Relaxed structures: Al0.25Ga0.75As0.6875P0.3125/GaAs0.8125P0.1875 on GaAs(001)

Each layer is strained to the substrate's lattice, and an alloy is one quasirandom cell.

A superlattice of the two layers (Al5As38Ga43P10), relaxed in r2SCAN:
96
Lattice="7.9917 0 0 0 7.9917 0 0 0 33.3023" pbc="T T T"
Ga 3.989 7.945 0.638
Ga 0.049 3.999 0.69
Ga 3.95 4.041 0.672
Al 0.01 7.989 0.659
P 2.007 4.004 2.046
As 5.988 4.005 2.038
As 5.989 7.983 2.039
As 2.006 7.985 2.064
Ga 5.984 2 3.432
Ga 2.01 2.054 3.417
Ga 2.003 5.939 3.425
Ga 5.991 5.992 3.448
As 0 2.014 4.832
As 0.003 5.977 4.833
As 3.999 2.014 4.851
As 3.996 5.977 4.852
Al 0.001 7.984 6.209
Ga 3.992 7.991 6.239
Ga 4.043 3.996 6.285
Al 7.944 4.003 6.258
As 1.988 4.002 7.623
P 6.004 4.002 7.634
As 1.985 7.983 7.629
As 6.005 7.986 7.636
Ga 1.955 2.002 9.013
Al 6.036 2.05 8.987
Ga 5.994 5.942 9.02
Ga 1.999 5.987 9.045
As 3.997 2.013 10.352
P 7.988 2.015 10.352
P -0.001 5.977 10.35
P 3.996 5.977 10.352
Al 7.985 7.989 11.636
Ga 0.043 4 11.691
Ga 3.949 4.04 11.731
Ga 4.001 7.945 11.683
P 1.986 4.005 13.071
As 6.002 4.004 13.074
As 1.984 7.982 13.055
As 6.007 7.983 13.07
Ga 1.993 2.04 14.421
Ga 1.985 5.951 14.434
Ga 5.997 1.999 14.466
Ga 6.005 5.992 14.481
As 3.984 2.006 15.847
As 3.984 5.985 15.85
As 0.01 2.005 15.868
As 0.011 5.987 15.873
Ga 3.983 0.001 17.247
Ga 0.001 4.002 17.287
Ga 3.994 3.995 17.265
Ga 0.011 7.986 17.275
As 2.006 4.004 18.686
As 5.985 4.004 18.681
As 2.007 7.984 18.683
As 5.984 7.984 18.662
Ga 1.998 1.998 20.072
Ga 5.993 1.994 20.065
Ga 2.041 5.994 20.109
Ga 5.951 5.997 20.101
As 3.998 1.997 21.464
As 7.99 1.997 21.481
P 3.998 5.995 21.462
As 7.99 5.996 21.479
Ga 3.997 4.042 22.821
Ga 3.996 7.946 22.822
Ga 7.991 3.999 22.889
Ga 0 7.989 22.89
As 2.023 4.003 24.262
As 5.969 4.003 24.262
As 2.023 7.985 24.262
As 5.969 7.985 24.262
Ga 2.054 1.997 25.666
Ga 5.938 1.998 25.664
Ga 2.048 5.995 25.675
Ga 5.945 5.995 25.673
P 3.998 1.997 27.027
As 7.99 1.997 27.028
P 3.998 5.996 27.028
As 7.99 5.996 27.027
Ga 4 0.001 28.345
Ga 3.997 3.996 28.338
Ga -0.001 4.004 28.428
Ga 7.988 7.985 28.434
As 2.026 4.005 29.784
As 5.967 4.005 29.79
As 2.025 7.984 29.788
As 5.967 7.985 29.81
Ga 2.015 2 31.17
Ga 5.978 2.011 31.192
Ga 2.058 5.992 31.209
Ga 5.935 5.984 31.228
As 0.012 2.005 32.573
As 3.986 2.006 32.598
As 0.012 5.987 32.57
P 3.985 5.985 32.595
